Relaxed surfaces of Hf7ZrO16 (P-1)

Miller indices refer to the conventional cell with roughly a = 8.5 Å, b = 8.5 Å, c = 9.6 Å, alpha = 110.8°, beta = 107.8°, gamma = 104.9°. A slab's termination, or an adsorbate's site, needn't be the most stable one. Unless it was free, the lattice is the bulk crystal's, which may come from another functional.

A (3-31) slab (70 Hf, 160 O and 10 Zr atoms), relaxed in r2SCAN:
240
Lattice="10.3735 0 0 0.0186 24.558 0 0 0 24.8578" pbc="T T F"
O 4.239 3.869 7.324
O 9.445 3.863 7.34
O 3.54 10 7.348
O 8.727 10.003 7.342
O 4.264 16.139 7.344
O 9.452 16.137 7.341
O 3.54 22.274 7.34
O 8.715 22.261 7.33
O 3.81 0.912 7.921
O 9 0.934 7.928
Hf 2.937 5.271 7.918
Hf 8.16 5.269 7.914
O 3.958 7.067 7.921
O 9.163 7.07 7.937
Hf 4.838 11.402 7.918
Hf 10.023 11.408 7.913
O 3.832 13.206 7.93
O 9.017 13.208 7.926
Hf 2.964 17.54 7.914
Hf 8.154 17.536 7.915
O 3.973 19.341 7.927
O 9.158 19.339 7.931
Hf 4.84 23.678 7.913
Zr 10.017 23.677 7.875
O 6.659 6.87 8.238
O 1.139 0.738 8.254
O 6.324 0.7 8.252
O 1.459 6.856 8.261
O 1.149 12.994 8.257
O 6.335 12.994 8.253
O 1.468 19.132 8.253
O 6.653 19.128 8.251
Hf 0.004 2.492 8.487
Zr 5.186 2.5 8.459
Hf 2.598 8.634 8.483
Hf 7.793 8.638 8.483
Hf 0.013 14.769 8.48
Hf 5.2 14.77 8.48
Hf 2.606 20.905 8.477
Hf 7.783 20.895 8.483
O 1.611 3.885 8.628
O 6.813 3.899 8.623
O 0.989 10.025 8.615
O 6.174 10.023 8.625
O 1.628 16.161 8.62
O 6.818 16.154 8.621
O 0.987 22.294 8.619
O 6.174 22.289 8.623
Hf 2.651 0.697 9.685
Hf 7.838 0.694 9.689
O 3.644 5.254 9.728
O 8.844 5.266 9.738
Zr 5.14 6.836 9.675
Hf 10.32 6.838 9.7
O 4.147 11.409 9.738
O 9.322 11.41 9.729
Hf 2.669 12.981 9.688
Hf 7.844 12.976 9.686
O 3.657 17.544 9.735
O 8.847 17.539 9.734
Hf 5.138 19.113 9.686
Hf 10.327 19.113 9.688
O 4.15 23.682 9.733
O 9.329 23.68 9.72
O 3.838 2.475 10.019
O 9.034 2.481 10.025
O 3.938 8.633 10.023
O 9.126 8.617 10.028
O 3.862 14.763 10.02
O 9.041 14.76 10.016
O 3.945 20.901 10.015
O 9.131 20.899 10.018
O 1.19 2.16 10.478
O 6.385 2.159 10.473
O 1.416 8.291 10.476
O 6.605 8.31 10.476
O 1.214 14.44 10.465
O 6.389 14.435 10.473
O 1.411 20.575 10.47
O 6.602 20.568 10.47
Hf 2.329 3.925 10.711
Hf 7.524 3.926 10.708
Zr 0.276 10.074 10.716
Hf 5.459 10.068 10.713
Hf 2.343 16.209 10.708
Hf 7.529 16.205 10.707
Hf 5.466 22.343 10.701
Hf 0.275 22.353 10.692
O 0.994 5.428 10.819
O 6.187 5.428 10.817
O 1.622 11.575 10.815
O 6.799 11.567 10.814
O 1 17.705 10.807
O 6.192 17.706 10.799
O 1.617 23.848 10.804
O 6.805 23.845 10.805
O 3.438 0.767 11.793
O 8.626 0.765 11.793
O 4.347 6.911 11.801
O 9.538 6.913 11.803
O 8.622 13.047 11.798
O 3.448 13.054 11.799
O 4.354 19.198 11.785
O 9.547 19.191 11.792
Hf 4.925 2.104 12.04
Hf 10.111 2.104 12.049
Hf 4.938 14.385 12.049
Zr 10.123 14.375 12.045
Hf 2.857 20.527 12.041
Hf 8.063 20.528 12.041
Hf 2.865 8.244 12.054
Hf 8.049 8.247 12.053
O 3.859 3.972 12.216
O 9.045 3.975 12.222
O 3.935 10.112 12.229
O 9.112 10.115 12.236
O 3.862 16.241 12.221
O 9.05 16.259 12.225
O 3.933 22.388 12.208
O 9.131 22.391 12.215
O 1.334 3.675 12.642
O 6.521 3.672 12.636
O 6.454 9.814 12.643
O 6.535 15.945 12.633
O 1.349 15.964 12.637
O 1.277 22.092 12.628
O 6.473 22.09 12.622
O 1.278 9.817 12.65
Hf 0.267 5.543 12.818
Hf 5.455 5.543 12.809
Hf 2.355 11.678 12.817
Hf 7.522 11.677 12.817
Hf 0.273 17.82 12.809
Zr 5.462 17.83 12.813
Hf 2.346 23.961 12.804
Hf 7.536 23.958 12.805
O 0.846 0.736 13.057
O 6.028 0.733 13.055
O 1.755 6.88 13.065
O 6.94 6.882 13.065
O 0.857 13.007 13.073
O 6.037 13.014 13.066
O 1.764 19.15 13.059
O 6.963 19.158 13.06
O 4.199 2.219 14.039
O 9.379 2.219 14.041
O 3.589 20.629 14.043
O 8.786 20.638 14.044
Hf 2.864 3.721 14.147
O 3.594 8.356 14.054
O 8.78 8.359 14.052
O 4.211 14.5 14.05
O 9.392 14.499 14.059
Hf 2.868 15.996 14.15
Zr 4.935 22.131 14.141
Hf 10.126 22.136 14.145
Hf 8.042 3.721 14.15
Hf 4.936 9.852 14.165
Hf 10.119 9.861 14.157
Hf 8.056 16 14.151
O 4.003 5.487 14.38
O 9.181 5.488 14.384
O 3.8 11.63 14.388
O 8.983 11.636 14.388
O 3.998 17.764 14.393
O 9.196 17.77 14.385
O 3.795 23.914 14.382
O 8.98 23.895 14.381
O 1.355 5.172 14.839
O 6.532 5.166 14.832
O 1.266 11.304 14.843
O 6.453 11.306 14.84
O 1.349 17.442 14.837
O 6.544 17.445 14.842
O 1.274 23.571 14.835
O 6.459 23.587 14.83
O 1.548 2.392 15.13
O 6.722 2.381 15.12
O 1.061 8.523 15.125
O 6.256 8.524 15.137
O 1.554 14.66 15.123
O 6.738 14.665 15.123
O 1.065 20.795 15.119
O 6.262 20.795 15.128
Zr 0.053 0.811 15.183
Hf 5.246 0.809 15.158
Hf 2.542 6.95 15.172
Hf 7.728 6.952 15.169
Hf 0.074 13.092 15.172
Hf 5.257 13.092 15.17
Hf 2.542 19.223 15.17
Hf 7.741 19.228 15.172
O 8.753 3.748 16.235
O 3.582 3.762 16.23
O 4.224 9.911 16.238
O 9.411 9.916 16.235
O 3.583 16.044 16.238
O 8.767 16.05 16.237
O 4.222 22.18 16.242
O 9.411 22.182 16.232
Zr 0.006 5.146 16.399
Hf 5.189 5.155 16.371
Hf 2.605 11.3 16.381
Hf 7.801 11.31 16.374
Hf 5.198 17.436 16.378
Hf 10.385 17.435 16.378
Hf 2.614 23.57 16.374
Hf 7.792 23.567 16.375
O 3.733 0.79 16.597
O 8.907 0.777 16.62
O 4.054 6.909 16.603
O 9.242 6.947 16.606
O 3.743 13.073 16.605
O 8.932 13.077 16.607
O 4.062 19.21 16.6
O 9.249 19.211 16.604
O 1.235 0.58 16.937
O 6.403 0.577 16.921
Hf 2.256 2.376 16.94
Hf 7.406 2.378 16.943
O 1.383 6.735 16.937
O 6.566 6.713 16.93
Hf 0.371 8.527 16.945
O 1.239 12.863 16.931
O 6.426 12.866 16.927
Hf 2.248 14.665 16.944
Hf 7.431 14.668 16.943
O 1.379 18.999 16.928
O 6.567 18.996 16.932
Hf 0.373 20.803 16.94
Hf 5.561 20.797 16.945
Zr 5.567 8.528 16.983
O 0.954 3.778 17.534
O 6.121 3.784 17.518
O 1.671 9.93 17.518
O 6.87 9.944 17.528
O 0.947 16.066 17.514
O 6.133 16.067 17.517
O 1.671 22.204 17.51
O 6.858 22.201 17.515

A (100) slab (28 Hf, 64 O and 4 Zr atoms), relaxed in r2SCAN:
96
Lattice="8.5022 0 0 -3.3828 8.867 0 0 0 28.4244" pbc="T T F"
O 7.142 1.337 7.489
O 1.194 5.769 7.489
O 2.334 2.198 7.677
O 4.876 6.642 7.67
O -0.979 4.149 7.83
O 1.565 8.593 7.828
Zr 5.531 4.723 8.041
Hf 2.973 0.288 8.077
Hf 0.191 2.305 8.141
Hf 2.737 6.744 8.141
O 0.953 0.42 8.649
O 5.019 2.834 8.61
O -0.922 7.268 8.605
O 3.506 4.862 8.654
Hf 5.996 1.075 9.099
Hf 0.045 5.506 9.104
Hf 3.129 3.141 9.592
O 1.095 3.645 9.588
Hf -2.815 7.569 9.593
O 3.65 8.081 9.588
O 6.211 5.458 9.749
O 3.649 1.016 9.759
O 7.628 2.082 9.892
O 1.675 6.523 9.894
O 4.267 3.873 11.162
O -1.678 8.306 11.161
O 5.584 0.534 11.336
O -0.369 4.956 11.324
O 2.239 2.38 11.5
Hf 0.159 2.882 11.472
O 4.795 6.813 11.498
Hf 2.718 7.32 11.471
Hf 3.391 0.471 11.807
Hf 5.95 4.897 11.804
O 6.727 3.106 12.339
O 0.788 7.547 12.338
O -0.214 1.074 12.415
O 2.356 5.509 12.411
Hf 3.119 3.708 12.97
Hf -2.829 8.137 12.967
Hf 6.346 1.321 13.264
O 4.255 1.803 13.251
Zr 0.398 5.757 13.267
O -1.705 6.233 13.255
O 0.911 3.65 13.398
O 3.468 8.092 13.4
O 2.243 0.272 13.559
O 4.809 4.703 13.567
O 7.414 2.092 14.857
O 1.478 6.522 14.865
O 2.81 3.144 15.026
O 5.373 7.57 15.025
O 5.426 0.561 15.169
Zr 3.324 1.038 15.157
O -0.534 4.991 15.173
Hf 5.878 5.474 15.16
Hf 0.602 3.087 15.454
Hf 3.168 7.524 15.457
O 1.366 1.286 16.014
O 3.936 5.72 16.009
O 5.497 3.689 16.085
O -0.449 8.115 16.087
Hf 6.273 1.897 16.62
Hf 0.33 6.324 16.618
O 1.483 4.415 16.924
O 4.046 8.849 16.927
Hf 3.563 3.913 16.952
Hf -2.379 8.342 16.954
O 4.09 1.839 17.101
O -1.862 6.261 17.089
O -0.545 2.922 17.262
O 2.017 7.356 17.263
O 2.046 0.271 18.53
O 4.596 4.713 18.532
O 6.013 1.337 18.675
O 0.073 5.778 18.665
O 2.626 3.149 18.837
Hf 0.592 3.654 18.832
O 5.191 7.58 18.836
Hf 3.154 8.093 18.832
Hf 3.677 1.289 19.321
Hf 6.228 5.72 19.325
O 0.216 1.933 19.771
O -1.297 3.961 19.814
O 2.769 6.374 19.776
O 1.26 8.394 19.819
Hf 0.985 0.051 20.284
Hf 3.53 4.49 20.283
Hf 0.749 6.507 20.347
Zr 6.693 2.072 20.384
O 4.701 2.646 20.594
O -1.226 7.069 20.597
O 1.388 4.597 20.748
O 7.348 0.153 20.754
O 2.528 1.025 20.935
O 5.082 5.458 20.936

A (10-2) slab (42 Hf, 96 O and 6 Zr atoms), relaxed in r2SCAN with the first 52 atoms held:
144
Lattice="8.5022 0 0 0.7745 14.8146 0 0 0 27.6624" pbc="T T F"
O 7.582 6.899 11.345
O 7.967 14.306 11.346
O 7.04 4.459 11.913
O 7.421 11.856 11.908
O 3.856 2.801 12.018
O 4.26 10.2 12.015
Hf 5.892 6.224 12.301
Hf 6.278 13.626 12.294
O 3.676 6.628 12.382
O 4.07 14.043 12.373
Zr 5.959 2.811 12.477
Hf 6.351 10.212 12.48
O 7.904 1.899 12.648
O 8.279 9.307 12.649
O 0.998 5.508 12.815
O 1.373 12.916 12.817
Hf 2.926 4.602 12.985
Zr 3.318 12.003 12.988
O 5.206 0.772 13.092
O 5.601 8.187 13.083
Hf 2.999 1.188 13.17
Hf 3.384 8.591 13.164
O 5.421 12.014 13.447
O 5.016 4.614 13.45
O 1.855 2.959 13.556
O 2.237 10.356 13.551
O 1.31 0.508 14.119
O 1.695 7.916 14.119
O 7.035 6.272 14.221
O 7.425 13.68 14.222
Hf 0.165 2.278 14.501
Hf 0.546 9.682 14.503
O 6.46 2.686 14.593
O 6.843 10.095 14.585
Hf 0.623 6.273 14.686
Hf 1.009 13.682 14.686
O 2.556 5.368 14.853
O 2.939 12.779 14.861
O 3.774 1.568 15.02
O 4.165 8.972 15.012
Hf 5.706 0.663 15.187
Hf 6.095 8.069 15.187
O 8.372 4.25 15.28
O 8.763 11.655 15.288
Hf 6.164 4.658 15.372
Hf 6.558 12.068 15.37
O 7.797 0.664 15.652
O 8.182 8.071 15.651
O 5.02 6.428 15.754
O 5.409 13.835 15.754
O 4.474 3.977 16.317
O 4.868 11.395 16.322
O 0.286 5.096 7.021
O 0.685 12.53 7.006
O 6.394 3.263 7.651
O 6.767 10.69 7.656
O 6.288 7.051 7.942
O 6.667 14.443 7.954
Hf 8.245 6.601 8.118
Zr 8.839 10.842 8.123
Hf 8.631 14.02 8.118
O 1.794 2.74 8.162
Hf 8.429 3.429 8.154
O 2.195 10.139 8.157
O 3.579 5.913 8.385
O 3.984 13.316 8.385
O 7.833 1.29 8.609
Zr 5.332 5.092 8.571
O 8.213 8.692 8.62
Hf 5.737 12.495 8.596
Hf 5.616 1.679 8.769
Hf 6.01 9.095 8.774
O 4.43 3.369 9.176
O 7.533 5.075 9.222
O 4.823 10.787 9.189
O 7.92 12.489 9.217
O 3.802 0.979 9.513
O 4.193 8.388 9.514
O 1.062 6.71 9.747
O 1.448 14.115 9.744
Hf 2.656 2.743 9.938
Hf 3.052 10.152 9.946
O 0.411 3.169 10.233
Hf 3.202 6.714 10.175
O 0.814 10.572 10.233
Hf 3.589 14.115 10.162
O 5.111 5.833 10.447
O 5.505 13.228 10.446
O 6.327 1.972 10.588
O 6.712 9.388 10.6
Hf 8.29 1.143 10.787
Hf 8.675 8.554 10.783
O 2.413 4.705 10.863
O 2.797 12.113 10.856
Hf 8.742 5.116 11.021
Hf 9.124 12.517 11.02
O 1.85 1.128 11.167
O 2.242 8.532 11.172
O 1.317 2.327 16.502
O 1.689 9.744 16.502
Hf 3.319 5.763 16.644
Hf 3.708 13.176 16.65
O 1.148 6.182 16.799
O 1.528 13.579 16.808
Hf 3.38 2.322 16.882
Zr 3.763 9.737 16.878
O 5.342 1.489 17.072
O 5.743 8.897 17.071
O 6.927 5.061 17.225
O 7.325 12.455 17.225
O 2.757 0.298 17.441
O 3.14 7.699 17.447
Zr 0.35 4.165 17.521
Hf 0.736 11.576 17.511
Hf 0.503 0.716 17.733
Hf 0.893 8.128 17.737
O 2.511 4.168 17.925
O 2.879 11.583 17.931
O 7.856 2.475 18.164
O 8.252 9.893 18.165
O 4.529 5.8 18.447
O 4.914 13.207 18.448
O 7.226 0.083 18.48
O 7.622 7.494 18.49
Hf 6.046 1.775 18.897
Hf 6.439 9.189 18.897
O 3.839 2.173 19.065
Hf 6.692 5.791 19.073
O 4.233 9.582 19.074
Hf 7.091 13.19 19.076
O 8.451 4.963 19.292
O 8.847 12.373 19.286
Hf 3.235 0.038 19.518
O 1.367 0.724 19.508
Hf 3.622 7.446 19.516
O 1.757 8.139 19.512
Hf 3.813 4.271 19.556
Hf 4.197 11.68 19.558
O 5.774 3.841 19.713
O 6.16 11.251 19.714
O 5.279 0.18 20.011
O 5.668 7.587 20.006
O 3.261 5.777 20.644
O 3.651 13.185 20.649

A (10-1) slab (28 Hf, 64 O and 4 Zr atoms), relaxed in r2SCAN:
96
Lattice="8.5022 0 0 2.947 9.0279 0 0 0 28.1047" pbc="T T F"
O 1.307 0.226 7.637
O 8.256 2.565 7.579
O 7.027 4.749 7.649
O 5.492 7.077 7.585
O 2.443 3.857 7.723
O 8.178 8.38 7.732
O 4.384 1.881 7.918
O 10.109 6.389 7.922
Hf 6.206 2.867 7.969
Hf 3.435 7.375 7.962
Hf 3.376 0.003 8.092
Hf 9.095 4.523 8.091
O 5.075 4.116 9.078
O 10.806 8.611 9.083
Zr 8.881 1.382 9.185
Hf 6.105 5.898 9.19
Hf 3.279 3.157 9.345
Hf 9.004 7.666 9.354
O 6.833 2.062 9.6
O 4.072 6.57 9.589
O 2.53 1.203 9.665
O 8.237 5.718 9.666
O 9.536 3.437 9.785
O 6.757 7.938 9.789
O 3.015 4.382 11.111
O 8.746 8.908 11.111
O 4.49 2.175 11.206
O 10.2 6.687 11.201
O 8.512 1.162 11.286
O 5.748 5.674 11.278
Hf 3.616 0.246 11.446
Hf 9.334 4.753 11.449
Hf 6.561 1.952 11.64
Zr 3.781 6.471 11.639
O 7.591 3.704 11.834
O 4.818 8.229 11.836
O 2.475 1.561 12.635
O 8.199 6.071 12.64
Hf 3.538 3.276 12.875
Hf 9.259 7.791 12.878
Hf 0.756 0.52 13.057
Hf 6.479 5.029 13.053
O 1.593 4.125 13.201
O 7.318 8.64 13.201
O 5.627 3.063 13.324
O 2.844 7.585 13.33
O 7.057 0.825 13.367
O 4.286 5.333 13.371
O 8.985 1.848 14.738
O 6.201 6.368 14.733
O 7.643 4.116 14.775
O 4.86 8.638 14.781
O 3.169 3.061 14.904
O 8.894 7.576 14.903
Hf 6.784 2.153 15.047
Hf 4.008 6.672 15.052
Hf 9.731 3.91 15.227
Hf 6.949 8.425 15.23
O 5.065 1.112 15.47
O 2.288 5.63 15.465
O 5.669 3.472 16.269
O 2.896 7.997 16.271
Hf 0.979 0.721 16.465
Zr 6.706 5.23 16.466
Hf 3.924 2.427 16.659
Hf 9.655 6.948 16.656
O 7.53 1.511 16.819
O 4.739 6.027 16.826
O 3.05 0.498 16.899
O 8.79 5.014 16.904
O 1.741 2.793 16.994
O 7.472 7.319 16.994
O 3.73 3.763 18.316
O 9.453 8.264 18.32
O 5.01 1.47 18.44
O 2.25 5.983 18.438
O 0.707 0.611 18.505
O 6.415 5.131 18.516
Hf 1.483 4.036 18.751
Hf 7.208 8.544 18.759
Zr 7.161 1.291 18.919
Hf 4.382 5.803 18.914
O 8.183 3.09 19.022
O 5.412 7.585 19.027
Hf 4.164 2.67 20.013
Hf 9.895 7.178 20.014
Hf 7.052 4.326 20.142
Hf 4.281 8.834 20.136
O 3.156 0.792 20.187
O 8.88 5.312 20.182
O 2.309 3.322 20.372
O 8.044 7.844 20.381
O 7.786 0.108 20.526
O 6.233 2.447 20.468
O 4.995 4.624 20.519
O 3.46 6.952 20.456
